Relaxed surfaces of Rb14Si4Te3F24 (R3)

Miller indices refer to the conventional cell with roughly a = 15.8 Å, c = 14.7 Å. A slab's termination, or an adsorbate's site, needn't be the most stable one. Unless it was free, the lattice is the bulk crystal's, which may come from another functional.

A (0001) slab (72 F, 42 Rb, 12 Si and 9 Te atoms), relaxed in r2SCAN with the first 45 atoms held:
135
Lattice="15.8289 0 0 7.9145 13.7083 0 0 0 28.1822" pbc="T T F"
Rb 16.963 3.286 12.837
Rb 10.194 11.084 12.837
Rb 20.331 13.047 12.837
Rb 6.811 1.311 12.884
Rb 11.288 5.243 12.884
Rb 5.644 7.154 12.884
Rb 15.829 9.139 12.866
F 9.502 -0.001 13.093
F 8.823 3.521 13.131
F 6.552 4.307 13.131
F 3.163 5.48 13.093
F 8.368 5.88 13.131
F 16.722 6.269 13.093
F 13.348 7.443 13.092
F 18.538 7.838 13.092
F 11.079 8.229 13.093
F 12.898 9.801 13.093
F 17.868 11.347 13.093
F 15.601 12.135 13.092
Te 3.395 0.662 14.083
Te 13.558 2.609 14.083
Si 7.914 4.569 14.112
Si 18.083 6.529 14.073
Si 12.442 8.491 14.073
Te 6.791 10.437 14.083
Si 16.962 12.396 14.073
F 7.459 3.26 15.092
F 9.276 4.829 15.092
F 17.63 5.218 15.054
F 7.009 5.619 15.092
F 19.445 6.791 15.054
F 11.988 7.181 15.054
F 17.176 7.578 15.054
F 13.804 8.752 15.054
F 11.533 9.54 15.054
F 16.507 11.086 15.054
F 18.324 12.659 15.054
F 16.054 13.445 15.054
Rb 0 0 15.346
Rb 10.149 1.949 15.314
Rb 4.528 3.945 15.314
Rb 14.703 5.897 15.282
Rb 9.067 7.815 15.314
Rb 19.199 9.785 15.282
Rb 13.584 11.735 15.282
Rb 10.208 1.93 8.024
Rb 4.482 3.903 8.024
Rb 9.054 7.875 8.024
Rb 0 0 8.102
Rb 14.731 5.887 8.081
Rb 19.194 9.814 8.081
Rb 13.562 11.715 8.081
F 12.907 0.656 8.22
F 2.029 2.202 8.22
F 15.576 2.996 8.227
F 17.405 4.58 8.22
F 11.093 10.054 8.22
F 8.807 10.85 8.22
F 21.275 11.991 8.227
F 10.636 12.429 8.227
F 18.989 12.783 8.22
F 16.745 8.085 8.252
F 14.458 8.872 8.252
F 16.283 10.459 8.252
Te 6.79 1.298 9.17
Si 16.95 3.261 9.176
Te 11.309 5.232 9.17
Te 5.644 7.178 9.17
Si 15.829 9.139 9.206
Si 10.178 11.107 9.176
Si 20.358 13.049 9.176
F 11.533 0.392 10.168
F 16.5 1.953 10.179
F 2.487 3.525 10.168
F 16.046 4.311 10.176
F 15.375 7.829 10.204
F 17.19 9.401 10.204
F 9.723 9.792 10.168
F 14.921 10.187 10.204
F 11.54 11.364 10.176
F 19.901 11.741 10.176
F 9.27 12.151 10.179
F 21.717 13.313 10.179
Rb 3.368 0.654 10.413
Rb 13.579 2.59 10.413
Rb 18.06 6.517 10.438
Rb 12.443 8.518 10.438
Rb 6.796 10.464 10.413
Rb 16.984 12.382 10.438
Rb 7.914 4.569 10.466
Rb 7.914 4.569 17.739
Rb 18.106 6.514 17.714
Rb 12.418 8.48 17.714
Rb 16.964 12.423 17.714
Rb 3.372 0.677 17.754
Rb 13.557 2.582 17.754
Rb 6.815 10.449 17.754
F 11.076 0.911 17.979
F 16.284 1.31 18.009
F 8.806 1.698 17.974
F 5.435 2.876 17.974
F 10.621 3.269 17.974
F 3.165 3.66 17.979
F 4.982 5.233 17.974
F 9.956 6.777 17.974
F 7.687 7.564 17.974
F 9.502 9.137 17.979
F 8.821 12.659 18.009
F 22.381 13.448 18.009
Si 0 0 19.008
Si 10.166 1.961 18.973
Si 4.529 3.924 18.973
Te 14.7 5.867 18.999
Si 9.048 7.824 18.973
Te 19.227 9.797 18.999
Te 13.56 11.753 18.999
F 9.709 0.642 19.929
F 11.535 2.228 19.93
F 4.076 2.605 19.93
F 9.25 3.018 19.924
F 5.903 4.189 19.924
F 3.616 4.979 19.929
F 8.59 6.502 19.924
F 10.419 8.087 19.929
F 8.132 8.876 19.93
F 1.372 0.26 19.961
F 14.918 1.058 19.961
F 7.453 12.39 19.961
Rb 6.791 1.343 20.084
Rb 16.99 3.239 20.099
Rb 11.27 5.21 20.084
Rb 5.682 7.156 20.084
Rb 10.139 11.083 20.099
Rb 20.358 13.094 20.099
Rb 15.829 9.139 20.204

A (3-1-21) slab (72 F, 42 Rb, 12 Si and 9 Te atoms), relaxed in r2SCAN with the first 45 atoms held:
135
Lattice="10.3633 0 0 5.1759 20.9447 0 0 0 28.1538" pbc="T T F"
Rb 1.737 3.016 12.839
Rb 6.884 5.987 12.835
Rb 12.118 8.978 12.849
Rb 6.893 17.927 12.841
Rb 6.89 11.99 12.869
Rb 12.083 14.957 12.885
Rb 12.105 20.91 12.869
F 4.146 4.789 13.087
F 2.067 5.992 13.088
F 4.146 7.191 13.086
F 4.142 10.776 13.099
F 12.425 11.976 13.099
F 4.141 13.179 13.099
F 9.316 13.762 13.091
F 7.235 14.963 13.094
F 9.317 16.163 13.091
F 4.156 16.725 13.106
F 12.44 17.927 13.105
F 14.521 19.129 13.106
Te 8.634 2.992 14.086
Si 3.454 5.991 14.068
Te 8.643 8.977 14.073
Si 3.449 11.978 14.079
Si 8.623 14.963 14.072
Si 13.828 17.927 14.086
Te 8.625 20.937 14.072
F 2.761 4.789 15.049
F 4.841 5.991 15.049
F 2.761 7.191 15.05
F 2.755 10.776 15.06
F 4.837 11.978 15.059
F 13.121 13.179 15.06
F 7.929 13.762 15.054
F 10.01 14.963 15.053
F 7.929 16.164 15.052
F 13.135 16.727 15.068
F 4.852 17.927 15.065
F 13.134 19.128 15.067
Rb 5.163 3.014 15.31
Rb 10.392 5.979 15.319
Rb 5.157 8.981 15.276
Rb 10.369 11.995 15.283
Rb 5.181 14.955 15.299
Rb 10.375 17.924 15.279
Rb 15.528 20.916 15.318
Rb 10.373 11.925 8.037
Rb 5.187 14.995 8.031
Rb 10.322 17.955 8.026
Rb 0.032 0.019 8.075
Rb 5.163 3.027 8.064
Rb 10.36 5.983 8.108
Rb 5.162 8.939 8.071
F 2.424 1.805 8.22
F 10.693 3.014 8.229
F 2.424 4.224 8.23
F 7.604 4.777 8.224
F 5.508 5.986 8.222
F 7.603 7.195 8.225
F 2.429 7.739 8.244
F 10.698 8.945 8.234
F 12.792 10.158 8.227
F 7.586 16.757 8.216
F 5.493 17.972 8.228
F 7.589 19.176 8.22
Te 6.911 0.007 9.161
Si 1.728 3.01 9.179
Si 6.903 5.985 9.177
Si 12.094 8.955 9.188
Te 6.896 11.963 9.163
Te 12.08 14.955 9.176
Si 6.894 17.966 9.175
F 1.035 1.808 10.176
F 3.118 3.006 10.174
F 1.039 4.209 10.183
F 6.207 4.784 10.173
F 8.287 5.985 10.179
F 6.207 7.184 10.175
F 11.404 7.759 10.196
F 3.117 8.962 10.186
F 11.399 10.161 10.179
F 6.203 16.764 10.173
F 8.284 17.963 10.168
F 6.207 19.165 10.18
Rb 3.428 0.009 10.407
Rb 8.646 3.02 10.417
Rb 3.458 5.983 10.429
Rb 8.647 8.951 10.412
Rb 3.433 11.94 10.442
Rb 8.608 14.989 10.437
Rb 13.837 17.948 10.446
Rb 3.438 0.024 17.738
Rb 3.44 5.955 17.715
Rb 8.659 8.937 17.741
Rb 3.465 11.993 17.715
Rb 8.608 14.962 17.708
Rb 13.842 17.951 17.721
Rb 8.633 2.983 17.752
F 0.688 1.198 17.975
F 5.874 1.793 17.976
F 3.793 2.993 17.974
F 5.873 4.195 17.976
F 11.065 4.76 17.975
F 8.986 5.961 17.986
F 11.068 7.162 17.996
F 5.871 13.765 17.968
F 3.792 14.967 17.969
F 5.871 16.166 17.961
F 5.865 19.741 17.981
F 14.147 20.942 17.981
Si 10.36 -0.001 18.978
Si 5.178 2.994 18.974
Si 10.373 5.953 18.984
Te 5.179 8.963 18.984
Te 10.364 11.965 18.994
Si 5.18 14.969 18.965
Te 10.36 17.959 18.984
F 1.394 0.001 19.93
F 9.665 1.211 19.929
F 4.479 1.785 19.927
F 6.573 2.994 19.93
F 4.477 4.202 19.925
F 9.676 4.735 19.927
F 11.771 5.942 19.936
F 9.675 7.152 19.949
F 4.484 13.762 19.924
F 6.578 14.974 19.916
F 4.484 16.181 19.916
F 14.837 19.737 19.934
Rb 6.922 0.033 20.086
Rb 1.731 2.976 20.056
Rb 6.929 5.942 20.09
Rb 12.077 8.927 20.13
Rb 6.888 11.996 20.114
Rb 12.121 14.969 20.118
Rb 6.874 17.96 20.081

A (3-1-24) slab (96 F, 56 Rb, 16 Si and 12 Te atoms), relaxed in r2SCAN with the first 74 atoms held:
180
Lattice="10.3633 0 0 -3.4506 34.1958 0 0 0 27.3149" pbc="T T F"
Rb 1.712 1.237 12.131
F 7.254 8.785 12.146
Si 8.641 9.765 12.147
F -0.335 10.746 12.146
Rb -1.744 20.742 12.148
Rb -1.736 28.106 12.132
F 3.798 28.336 12.146
Si 5.186 29.316 12.144
F 6.573 30.296 12.143
Rb 1.743 30.52 12.127
Rb 5.199 32.962 12.129
Te 5.184 0.012 12.153
Rb 5.182 3.696 12.157
F 0.334 3.905 12.151
Si 1.722 4.884 12.151
F 3.109 5.864 12.151
Rb 8.643 6.111 12.159
Rb 1.708 8.532 12.15
Rb 5.216 11.015 12.158
Rb 8.63 13.423 12.179
F 3.814 13.687 12.179
Si 5.201 14.668 12.179
F 6.589 15.646 12.179
Rb 1.749 15.861 12.182
Rb 5.217 18.315 12.152
Te 1.742 19.539 12.152
Rb 1.753 23.221 12.189
Te -1.726 24.423 12.161
Rb 5.176 25.67 12.182
F 9.334 8.784 13.348
F 7.948 10.746 13.348
F 5.879 28.336 13.346
F 4.492 30.297 13.345
F 2.415 3.903 13.352
F 1.028 5.866 13.351
F 5.893 13.688 13.381
F 4.509 15.65 13.378
F 7.603 3.91 13.935
F 6.22 5.872 13.934
F 0.69 13.673 13.943
F -0.697 15.634 13.941
F 7.608 18.553 13.939
F 6.223 20.517 13.938
F 4.169 23.458 13.969
F 2.782 25.42 13.97
Rb -0.011 3.681 15.124
F 5.524 3.911 15.138
Si 6.911 4.891 15.136
F 8.299 5.871 15.136
Rb 3.468 6.095 15.119
Rb 6.924 8.537 15.121
Te 3.459 9.783 15.145
Rb -0.013 11.008 15.123
Rb 3.457 13.467 15.149
F 8.972 13.676 15.143
Si -0.004 14.655 15.143
F 1.383 15.635 15.143
Rb -0.017 18.302 15.142
F 5.529 18.556 15.138
Si 6.916 19.536 15.139
F -2.061 20.516 15.138
Rb 3.491 20.786 15.15
Rb 3.492 28.086 15.144
Te 0.017 29.31 15.145
Rb 6.894 30.513 15.14
Te 10.362 -0.001 15.153
Rb 6.902 1.245 15.174
Rb 6.918 15.882 15.151
Rb 6.904 23.194 15.171
F 2.089 23.458 15.171
Si 3.476 24.439 15.171
F 4.864 25.417 15.171
Rb 0.023 25.632 15.174
Rb 0.028 32.992 15.181
F 9.659 1.01 8.073
F 7.633 3.898 8.092
F 6.217 5.896 8.093
F 7.614 18.518 8.068
F 6.205 20.519 8.058
F 0.702 28.33 8.065
F -0.717 30.327 8.072
F -2.747 33.201 8.069
Si 0 0.006 9.213
Rb 7.046 1.326 9.238
Si 6.924 4.895 9.236
Rb 0.093 11.041 9.225
Rb -0.122 18.244 9.207
Si 6.911 19.526 9.208
Rb 3.587 20.831 9.206
Rb 6.808 23.097 9.209
Rb 0.103 25.757 9.207
Rb 3.334 28.05 9.245
Si -0.006 29.326 9.211
Rb -0.127 32.895 9.226
F 1.389 0.986 9.264
Rb -0.117 3.581 9.27
F 5.536 3.913 9.283
F 8.312 5.874 9.29
Rb 3.585 6.16 9.26
Rb 6.832 8.459 9.251
Te 3.469 9.77 9.265
Rb 3.38 13.376 9.255
Te 0.005 14.64 9.271
Rb 7.007 15.962 9.267
F 5.523 18.545 9.267
F -2.064 20.506 9.252
Te 3.462 24.445 9.259
F -1.394 28.346 9.262
F 1.381 30.309 9.261
Rb 7.032 30.629 9.26
F 5.525 33.222 9.263
F 6.219 20.513 10.445
F 0.69 28.343 10.449
F 9.672 0.985 10.457
F 7.614 3.914 10.478
F 6.229 5.875 10.476
F 7.606 18.551 10.453
F -0.696 30.304 10.457
F -2.756 33.22 10.454
F 2.412 3.908 10.939
F 1.032 5.859 10.938
F 9.331 8.787 10.936
F 7.952 10.741 10.934
F 5.874 28.341 10.931
F 4.497 30.293 10.932
F 5.892 13.691 10.966
F 4.511 15.642 10.965
F 7.601 3.916 16.349
F 6.22 5.868 16.349
F 0.686 13.68 16.356
F -0.694 15.632 16.355
F 7.605 18.56 16.352
F 6.226 20.512 16.351
F 4.164 23.462 16.383
F 2.786 25.415 16.382
F 5.879 13.695 16.837
F 4.494 15.655 16.829
F -1.032 23.436 16.84
F -2.418 25.395 16.84
F 5.883 28.32 16.836
F 4.498 30.283 16.841
F 4.507 0.989 16.865
F 2.443 33.223 16.86
F 6.593 0.988 18.047
Rb 5.104 3.578 18.048
Te 1.738 4.886 18.04
Te 8.634 9.78 18.046
Rb 8.517 13.391 18.041
F 3.799 13.7 18.028
F 6.574 15.662 18.019
Rb 1.849 15.94 18.038
Rb 5.096 18.241 18.04
Te 1.73 19.547 18.032
Rb -1.634 20.848 18.043
F 7.248 23.434 18.028
F -0.341 25.397 18.037
Rb 5.311 25.73 18.046
F 3.802 28.319 18.025
F 6.581 30.277 18.03
Si 5.205 0.009 18.105
Rb 1.869 1.287 18.106
Rb 8.728 6.174 18.056
Rb 1.637 8.49 18.133
Rb 5.286 11.111 18.09
Si 5.187 14.681 18.074
Rb 1.614 23.155 18.059
Si -1.728 24.414 18.082
Rb -1.853 27.986 18.061
Si 5.192 29.298 18.079
Rb 1.876 30.629 18.072
Rb 5.068 32.871 18.075
F 0.367 33.223 18.061
F 4.504 1.013 19.248
F 5.895 13.689 19.223
F 4.478 15.686 19.213
F -1.02 23.411 19.224
F -2.437 25.41 19.226
F 5.896 28.293 19.22
F 4.488 30.294 19.227
F 2.463 33.206 19.247

A (41-50) slab (96 F, 56 Rb, 16 Si and 12 Te atoms), relaxed in r2SCAN with the first 74 atoms held:
180
Lattice="14.66 0 0 -4.8867 24.1791 0 0 0 27.2882" pbc="T T F"
Rb 10.973 0.014 12.132
F 8.782 2.069 12.144
Rb 6.117 3.472 12.128
Si 9.763 3.455 12.143
F 10.744 4.842 12.144
Rb 8.527 6.886 12.146
F -0.952 8.975 12.15
F 1.009 11.749 12.148
Rb 6.086 13.794 12.147
Te 4.887 17.276 12.142
Rb -3.656 20.697 12.146
Rb 3.641 20.74 12.133
Rb -1.199 24.165 12.126
Te 9.774 24.169 12.149
Rb 13.414 3.461 12.171
F 3.897 5.526 12.155
Rb 1.231 6.919 12.177
Si 4.877 6.914 12.154
F 5.857 8.301 12.153
Si 0.029 10.362 12.15
Rb 3.669 10.362 12.15
Rb 11.036 10.362 12.15
Rb -1.199 13.803 12.174
Te 9.774 13.821 12.159
Rb 1.2 17.28 12.171
Rb 8.574 17.298 12.15
F -0.99 19.332 12.155
Si -0.01 20.719 12.153
F 0.971 22.105 12.153
F 10.745 2.762 13.344
F 8.784 4.149 13.345
F 5.857 6.22 13.355
F 3.896 7.609 13.354
F 1.009 9.671 13.352
F -0.952 11.056 13.352
F 0.971 20.026 13.355
F -0.991 21.412 13.353
F 0.971 4.482 13.943
F -0.99 5.868 13.942
F 5.857 11.396 13.934
F 3.896 12.782 13.933
F 0.971 14.856 13.945
F -0.991 16.242 13.945
F 10.783 18.303 13.942
F 8.822 19.692 13.94
Te 4.887 1.733 15.133
Rb 8.574 1.755 15.142
F 13.67 3.788 15.146
Si -0.01 5.175 15.144
Rb 3.641 5.196 15.125
Rb 11.004 5.153 15.137
F 0.971 6.562 15.144
Rb -1.199 8.622 15.117
Rb 6.086 8.649 15.123
Te 9.774 8.626 15.141
F 3.895 10.705 15.135
Rb 1.231 12.107 15.119
Si 4.877 12.091 15.135
F 5.857 13.478 15.135
F -0.99 14.161 15.146
Si -0.01 15.549 15.146
Rb 3.641 15.522 15.137
F 0.971 16.936 15.145
F 8.822 17.611 15.141
Rb -1.217 18.998 15.141
Rb 6.149 18.998 15.141
Si 9.802 18.998 15.141
F -3.877 20.384 15.139
Rb 1.2 22.429 15.139
Rb 1.2 1.736 15.162
Rb 8.527 12.097 15.163
Rb 11.004 15.554 15.168
Rb 8.574 22.438 15.165
Te 4.887 22.456 15.15
F 5.904 1.027 8.076
F 3.908 2.447 8.071
F 5.875 11.355 8.071
F 3.877 12.768 8.068
F 10.776 18.309 8.065
F 8.776 19.719 8.065
F 5.864 21.761 8.069
F 3.863 23.173 8.08
Si 4.904 1.734 9.216
Rb 1.334 1.832 9.207
Rb 11.06 5.261 9.225
Rb -1.269 8.552 9.227
Rb 6.16 8.74 9.25
Rb 8.449 11.98 9.212
Si 4.878 12.068 9.214
Rb 1.314 12.18 9.246
Rb 3.603 15.411 9.196
Rb 11.054 15.677 9.206
Rb -1.317 18.909 9.249
Si 9.773 19.012 9.209
Rb 6.198 19.143 9.231
Rb 8.446 22.329 9.23
Si 4.869 22.464 9.216
F 3.921 0.348 9.262
Rb 8.469 1.613 9.257
F 5.887 3.12 9.271
Rb 3.615 5.066 9.253
Te 0.01 5.187 9.264
Te 9.777 8.627 9.254
F 3.897 10.681 9.274
F 5.859 13.455 9.257
Te -0.002 15.543 9.257
F 8.791 17.625 9.257
F -3.907 20.4 9.266
F 3.889 21.076 9.268
Rb 1.302 22.577 9.262
F 5.848 23.853 9.266
F 10.752 18.315 10.449
F 5.88 1.039 10.459
F 3.922 2.427 10.457
F 5.86 11.379 10.456
F 3.9 12.767 10.453
F 8.792 19.703 10.452
F 5.854 21.771 10.456
F 3.891 23.154 10.462
F 10.739 2.764 10.931
F 8.787 4.143 10.931
F 5.853 6.224 10.941
F 3.901 7.603 10.942
F 1.005 9.671 10.94
F -0.947 11.053 10.936
F 0.966 20.028 10.94
F -0.985 21.409 10.94
F 5.853 11.401 16.348
F 3.901 12.782 16.347
F 0.966 4.486 16.357
F -0.987 5.865 16.356
F 0.967 14.858 16.358
F -0.985 16.24 16.357
F 10.777 18.309 16.354
F 8.826 19.688 16.355
F 13.683 0.691 16.841
F 10.77 2.764 16.835
F 8.808 4.151 16.843
F 10.75 13.131 16.839
F 8.79 14.517 16.833
F 0.968 20.018 16.833
F -0.99 21.407 16.829
F -3.907 23.481 16.838
F 0.988 1.381 18.032
F 8.813 2.068 18.032
Rb 13.36 3.327 18.036
F 10.776 4.843 18.024
Te 4.88 6.912 18.043
Te 0.002 10.378 18.027
F 8.789 12.44 18.032
Rb -1.32 13.738 18.047
Rb 6.199 13.906 18.042
F 10.749 15.216 18.024
Rb 8.502 17.162 18.042
Te 4.887 17.262 18.029
Rb 1.269 17.382 18.047
F -0.998 19.326 18.014
Rb -3.581 20.846 18.035
F 0.968 22.097 18.026
F 8.792 22.789 18.032
Rb 11.093 0.131 18.066
Si 9.794 3.457 18.079
Rb 6.22 3.559 18.082
Rb 8.493 6.782 18.086
Rb 1.275 7 18.062
Rb 3.601 10.281 18.061
Rb 11.059 10.495 18.085
Si 9.769 13.828 18.078
Rb 3.556 20.614 18.084
Si -0.014 20.711 18.072
Rb -1.317 24.043 18.057
Si -4.884 24.175 18.083
F 13.667 0.705 19.226
F 10.798 2.751 19.219
F 8.799 4.162 19.229
F 10.769 13.128 19.224
F 8.766 14.539 19.217
F 0.979 19.999 19.218
F -1.015 21.416 19.214
F -3.885 23.463 19.223

A (10-11) slab (48 F, 28 Rb, 8 Si and 6 Te atoms), relaxed in r2SCAN with the first 51 atoms held:
90
Lattice="10.3633 0 0 -1.7253 10.2187 0 0 0 35.2389" pbc="T T F"
Rb 0.005 0.006 12.245
F 3.109 9.987 12.309
F 0.696 2.91 12.599
Si 1.722 9.049 12.596
Rb 5.182 7.915 12.949
F 0.334 8.114 12.883
F 2.754 0.121 13.457
Rb 1.712 5.556 13.645
F 7.945 0.297 14.012
Te 5.184 4.392 14.025
F 2.415 8.463 14.032
Rb 8.649 3.193 14.367
F 7.603 8.641 14.587
Rb 5.193 0.858 15.079
F 10.024 0.648 15.161
Si 6.911 9.93 15.449
F 5.524 8.994 15.737
Rb -0.011 8.77 15.791
F 7.943 1.001 16.31
Rb 6.902 6.455 16.552
Te -0.001 5.257 16.898
F 7.605 9.345 16.884
Rb 3.479 4.115 17.276
Rb -0.019 1.733 17.963
Te 3.467 0.584 18.319
F 4.507 6.739 18.335
Rb 5.217 9.633 18.678
F 5.895 4.863 18.909
Rb 1.749 7.294 19.424
F 6.589 7.088 19.484
F 7.948 2.042 19.74
Si 5.201 6.153 19.771
Rb 8.63 4.963 20.136
F 3.814 5.215 20.059
F 9.334 0.165 20.316
F 4.509 7.443 20.63
Rb 5.216 2.654 20.82
F -0.335 2.393 20.888
Si 8.641 1.455 21.176
F 5.893 5.568 21.207
F -0.697 7.593 21.173
Rb 1.708 0.277 21.54
F 7.254 0.518 21.462
F 0.69 5.718 21.749
F 7.948 2.745 22.037
F 1.383 7.946 22.322
Rb 6.918 8.184 22.257
F 9.334 0.869 22.612
Si -0.004 7.008 22.609
F 8.972 6.073 22.896
Rb 3.457 5.874 22.962
Rb 2.055 3.568 8.119
F 6.245 8.844 8.415
Te 5.185 2.416 8.484
Rb 8.535 1.39 8.762
F 7.668 6.952 9.011
Rb 3.583 9.298 9.46
F 8.327 9.191 9.585
F -0.594 4.084 9.667
Si 6.936 8.228 9.81
F 5.55 7.301 10.13
F 0.755 2.203 10.293
Rb -0.192 7.032 10.288
Rb 6.825 4.732 10.654
F 6.233 9.525 10.702
F 1.44 4.432 10.873
Si 0.039 3.494 11.14
F 1.026 9.618 11.156
F 7.616 7.661 11.289
F 9.012 2.57 11.385
Rb 3.477 2.293 11.644
F 2.407 7.752 11.729
F -0.665 4.792 11.972
F -0.687 8.305 23.474
Rb -0.037 3.537 23.603
F 4.503 8.405 23.92
F 0.694 6.435 24.048
Te 3.406 2.296 24.229
F 5.888 6.545 24.512
Rb 7.064 1.119 24.558
Rb 1.938 8.991 24.943
F 6.574 8.771 25.068
Si 5.189 7.845 25.4
F 3.8 6.881 25.636
Rb 8.532 6.778 25.757
F 4.461 9.125 26.194
Rb 5.307 4.485 26.524
Te 8.645 3.451 26.762
F 5.887 7.243 26.798
Rb 1.372 2.264 27.278

A (0001) slab (120 F, 70 Rb, 20 Si and 15 Te atoms), relaxed in r2SCAN with the first 83 atoms held:
225
Lattice="15.8289 0 0 7.9145 13.7083 0 0 0 37.9556" pbc="T T F"
F 7.459 3.26 15.092
F 9.276 4.829 15.092
F 17.63 5.218 15.054
F 7.009 5.619 15.092
F 19.445 6.791 15.054
F 11.988 7.181 15.054
F 17.176 7.578 15.054
F 13.804 8.752 15.054
F 11.533 9.54 15.054
F 16.507 11.086 15.054
F 18.324 12.659 15.054
F 16.054 13.445 15.054
Rb 0 0 15.346
Rb 10.149 1.949 15.314
Rb 4.528 3.945 15.314
Rb 14.703 5.897 15.282
Rb 9.067 7.815 15.314
Rb 19.199 9.785 15.282
Rb 13.584 11.735 15.282
Rb 18.108 6.514 17.723
Rb 12.416 8.477 17.723
Rb 16.963 12.425 17.723
Rb 3.374 0.674 17.771
Rb 13.559 2.585 17.771
Rb 7.914 4.569 17.752
Rb 6.811 10.45 17.771
F 11.077 0.91 17.98
F 16.283 1.311 18.018
F 8.807 1.7 17.979
F 5.434 2.874 17.978
F 10.623 3.269 17.978
F 3.164 3.66 17.98
F 4.983 5.231 17.979
F 9.953 6.777 17.979
F 7.686 7.565 17.978
F 9.502 9.138 17.98
F 8.823 12.66 18.018
F 22.381 13.446 18.018
Si 0 0 18.999
Si 10.169 1.96 18.96
Si 4.527 3.922 18.96
Te 14.705 5.868 18.97
Si 9.047 7.827 18.96
Te 19.224 9.801 18.97
Te 13.558 11.747 18.97
F 9.715 0.649 19.94
F 11.531 2.222 19.941
F 4.073 2.612 19.941
F 9.262 3.009 19.94
F 5.889 4.183 19.94
F 3.619 4.97 19.94
F 8.592 6.516 19.94
F 10.409 8.089 19.94
F 8.14 8.875 19.941
F 1.362 0.26 19.979
F 14.923 1.049 19.979
F 7.459 12.399 19.979
Rb 6.789 1.328 20.169
Rb 16.981 3.245 20.2
Rb 11.285 5.215 20.169
Rb 5.67 7.165 20.169
Rb 15.829 9.139 20.232
Rb 10.149 11.088 20.2
Rb 20.357 13.084 20.2
Rb 0 0 22.639
Rb 10.194 1.945 22.61
Rb 4.502 3.908 22.61
Rb 9.048 7.856 22.61
Rb 14.725 5.88 22.657
Rb 19.203 9.812 22.657
Rb 13.559 11.724 22.657
F 12.898 0.662 22.866
F 2.039 2.208 22.866
F 15.601 2.996 22.865
F 17.417 4.568 22.867
F 16.737 8.09 22.904
F 14.467 8.876 22.904
F 11.077 10.049 22.867
F 16.283 10.45 22.904
F 8.807 10.839 22.866
F 21.263 12.013 22.865
F 10.623 12.408 22.865
F 18.993 12.799 22.867
Rb 10.208 1.93 8.024
Rb 4.482 3.903 8.024
Rb 9.054 7.875 8.024
Rb 0 0 8.102
Rb 14.731 5.887 8.081
Rb 19.194 9.814 8.081
Rb 13.562 11.715 8.081
F 12.907 0.656 8.22
F 2.029 2.202 8.22
F 15.576 2.996 8.227
F 17.405 4.58 8.22
F 11.093 10.054 8.22
F 8.807 10.85 8.22
F 21.275 11.991 8.227
F 10.636 12.429 8.227
F 18.989 12.783 8.22
F 16.745 8.085 8.252
F 14.458 8.872 8.252
F 16.283 10.459 8.252
Te 6.79 1.298 9.17
Si 16.95 3.261 9.176
Te 11.309 5.232 9.17
Te 5.644 7.178 9.17
Si 15.829 9.139 9.206
Si 10.178 11.107 9.176
Si 20.358 13.049 9.176
F 11.533 0.392 10.168
F 16.5 1.953 10.179
F 2.487 3.525 10.168
F 16.046 4.311 10.176
F 15.375 7.829 10.204
F 17.19 9.401 10.204
F 9.723 9.792 10.168
F 14.921 10.187 10.204
F 11.54 11.364 10.176
F 19.901 11.741 10.176
F 9.27 12.151 10.179
F 21.717 13.313 10.179
Rb 3.368 0.654 10.413
Rb 13.579 2.59 10.413
Rb 18.06 6.517 10.438
Rb 12.443 8.518 10.438
Rb 6.796 10.464 10.413
Rb 16.984 12.382 10.438
Rb 7.914 4.569 10.466
Rb 16.963 3.286 12.837
Rb 10.194 11.084 12.837
Rb 20.331 13.047 12.837
Rb 6.811 1.311 12.884
Rb 11.288 5.243 12.884
Rb 5.644 7.154 12.884
Rb 15.829 9.139 12.866
F 9.502 -0.001 13.093
F 8.823 3.521 13.131
F 6.552 4.307 13.131
F 3.163 5.48 13.093
F 8.368 5.88 13.131
F 16.722 6.269 13.093
F 13.348 7.443 13.092
F 18.538 7.838 13.092
F 11.079 8.229 13.093
F 12.898 9.801 13.093
F 17.868 11.347 13.093
F 15.601 12.135 13.092
Te 3.395 0.662 14.083
Te 13.558 2.609 14.083
Si 7.914 4.569 14.112
Si 18.083 6.529 14.073
Si 12.442 8.491 14.073
Te 6.791 10.437 14.083
Si 16.962 12.396 14.073
Si 16.962 3.257 23.846
Si 10.169 11.098 23.846
Si 20.356 13.061 23.846
Te 6.791 1.298 23.857
Te 11.309 5.232 23.857
Te 5.644 7.178 23.857
Si 15.829 9.139 23.885
F 11.533 0.401 24.827
F 16.507 1.947 24.827
F 2.495 3.52 24.827
F 16.054 4.306 24.828
F 9.715 9.788 24.827
F 11.531 11.36 24.828
F 19.902 11.75 24.828
F 9.262 12.148 24.827
F 21.718 13.322 24.827
F 15.373 7.83 24.866
F 17.191 9.399 24.866
F 14.923 10.188 24.866
Rb 3.37 0.646 25.056
Rb 13.584 2.596 25.056
Rb 7.914 4.569 25.119
Rb 18.063 6.518 25.087
Rb 12.442 8.514 25.087
Rb 6.789 10.467 25.056
Rb 16.981 12.384 25.087
Rb 6.815 1.31 27.527
Rb 16.964 3.284 27.488
Rb 11.287 5.246 27.527
Rb 5.642 7.151 27.527
Rb 15.829 9.139 27.512
Rb 10.191 11.084 27.488
Rb 20.332 13.049 27.488
F 16.72 6.267 27.748
F 13.35 7.445 27.747
F 18.536 7.839 27.747
F 12.896 9.803 27.748
F 17.87 11.347 27.748
F 15.602 12.133 27.747
F 8.821 3.52 27.782
F 6.552 4.309 27.782
F 18.991 5.48 27.752
F 8.37 5.88 27.782
F 11.079 8.23 27.752
F 17.416 13.707 27.752
Si 18.081 6.53 28.747
Si 12.444 8.493 28.747
Si 16.962 12.393 28.747
Te 3.398 0.658 28.772
Te 13.56 2.614 28.772
Si 7.914 4.569 28.781
Te 6.785 10.436 28.772
F 7.453 3.251 29.734
F 9.287 4.829 29.734
F 17.623 5.212 29.702
F 7.003 5.628 29.734
F 19.449 6.797 29.704
F 11.991 7.175 29.704
F 17.165 7.587 29.697
F 13.817 8.758 29.697
F 11.531 9.549 29.702
F 16.505 11.071 29.697
F 18.333 12.656 29.702
F 16.047 13.445 29.704
Rb 10.139 1.944 29.872
Rb 4.529 3.955 29.872
Rb 14.706 5.912 29.858
Rb 9.076 7.809 29.872
Rb 19.185 9.779 29.858
Rb 13.596 11.725 29.858
Rb 0 0 29.977
